Relaxed structures: Cmce KO(111) on P-3m1 CaMg2Sb2(0001)

1 cell of KO(111) on 2 of CaMg2Sb2(0001), with [1-10] along [11-20]; the film is strained by +0.8% and −3.4% in the plane and +1.3% along its normal. The learned potential PET-MAD placed the film on the substrate, for up to three pairs of terminations. DFT then relaxed up to 6 Å on each side of the interface, with the rest of the substrate held and the rest of the film rigid, and the same atoms of each slab alone.

The interface (6 Ca, 20 K, 12 Mg, 20 O and 12 Sb atoms), relaxed in r2SCAN+rVV10:
70
Lattice="4.6518 0 0 0 8.0572 0 0 0 53.76" pbc="T T F"
Mg 2.323 1.347 7.128
Mg 4.649 5.376 7.128
Sb 4.651 2.689 7.723
Sb 2.325 6.717 7.723
Ca 0.004 0.002 9.679
Ca 2.33 4.031 9.679
Sb 2.326 1.343 11.506
Sb 0 5.371 11.506
Mg 0 2.686 12.433
Mg 2.326 6.714 12.433
Mg 2.326 1.343 14.411
Mg 0 5.371 14.411
Sb 0 2.686 15.339
Sb 2.326 6.714 15.339
Ca 0 0 17.191
Ca 2.326 4.029 17.191
Sb 2.326 1.343 19.044
Sb 0 5.371 19.044
Mg 0 2.686 19.971
Mg 2.326 6.714 19.971
Mg 2.326 1.343 21.949
Mg 0 5.371 21.949
Sb 4.65 2.683 22.884
Sb 2.325 6.71 22.859
Ca 2.318 4.053 24.697
Ca 0 8.01 24.689
Sb 2.341 1.274 26.561
Sb 4.611 5.386 26.618
Mg 0.045 2.642 27.295
Mg 2.231 6.696 27.588
K 2.493 3.827 28.939
K 4.163 0.308 29.401
O 0.206 2.825 29.399
O 2.504 6.308 29.599
O 1.771 7.441 30.241
K 0.214 5.291 30.446
O 4.024 2.68 30.634
K 1.708 1.655 31.323
K 2.58 6.577 32.528
K 4.013 3.114 33.226
O 0.245 5.645 33.243
O 2.575 0.922 33.777
O 1.663 2.104 33.921
O 4.012 5.474 34.448
K 0.245 7.999 34.488
K 1.676 4.503 35.194
K 2.489 1.431 36.393
O 0.156 0.469 37.142
K 3.921 5.999 37.098
O 2.503 3.837 37.667
O 1.554 4.989 37.814
O 3.903 0.301 38.341
K 0.136 2.827 38.381
K 1.567 7.387 39.087
K 2.38 4.316 40.286
K 3.812 0.827 40.991
O 0.048 3.354 41.035
O 2.394 6.722 41.561
O 1.445 7.873 41.707
O 3.792 3.182 42.223
K 0.047 5.708 42.27
K 1.457 2.207 42.963
K 2.333 7.24 44.172
K 3.722 3.686 44.85
O 4.645 6.258 44.936
O 2.262 1.533 45.402
O 1.384 2.74 45.559
O 3.763 6.054 46.144
K 4.603 0.587 46.226
K 1.435 5.095 46.751

The strained slab of Cmce KO(111) alone (20 K and 20 O atoms), relaxed in r2SCAN+rVV10:
40
Lattice="4.6518 0 0 0 8.0572 0 0 0 32" pbc="T T F"
K 2.598 3.768 6.985
K 4.094 0.208 7.517
O 0.275 2.814 7.609
O 2.655 6.119 8.16
O 1.778 7.327 8.32
O 4.014 2.592 8.786
K 0.315 5.173 8.888
K 1.689 1.608 9.569
K 2.587 6.648 10.764
K 3.986 3.146 11.464
O 0.247 5.678 11.515
O 2.563 0.961 12.034
O 1.65 2.142 12.178
O 3.999 5.512 12.705
K 0.232 8.037 12.745
K 1.663 4.541 13.451
K 2.477 1.469 14.651
O 0.144 0.507 15.399
K 3.908 6.037 15.355
O 2.49 3.876 15.925
O 1.541 5.027 16.071
O 3.89 0.34 16.598
K 0.123 2.865 16.638
K 1.555 7.426 17.345
K 2.368 4.354 18.544
K 3.799 0.865 19.248
O 0.035 3.392 19.293
O 2.382 6.76 19.818
O 1.432 7.911 19.964
O 3.779 3.22 20.481
K 0.035 5.746 20.528
K 1.444 2.245 21.22
K 2.321 7.278 22.429
K 3.709 3.725 23.107
O 4.633 6.296 23.193
O 2.249 1.571 23.66
O 1.371 2.778 23.817
O 3.751 6.092 24.401
K 4.591 0.626 24.483
K 1.422 5.134 25.008
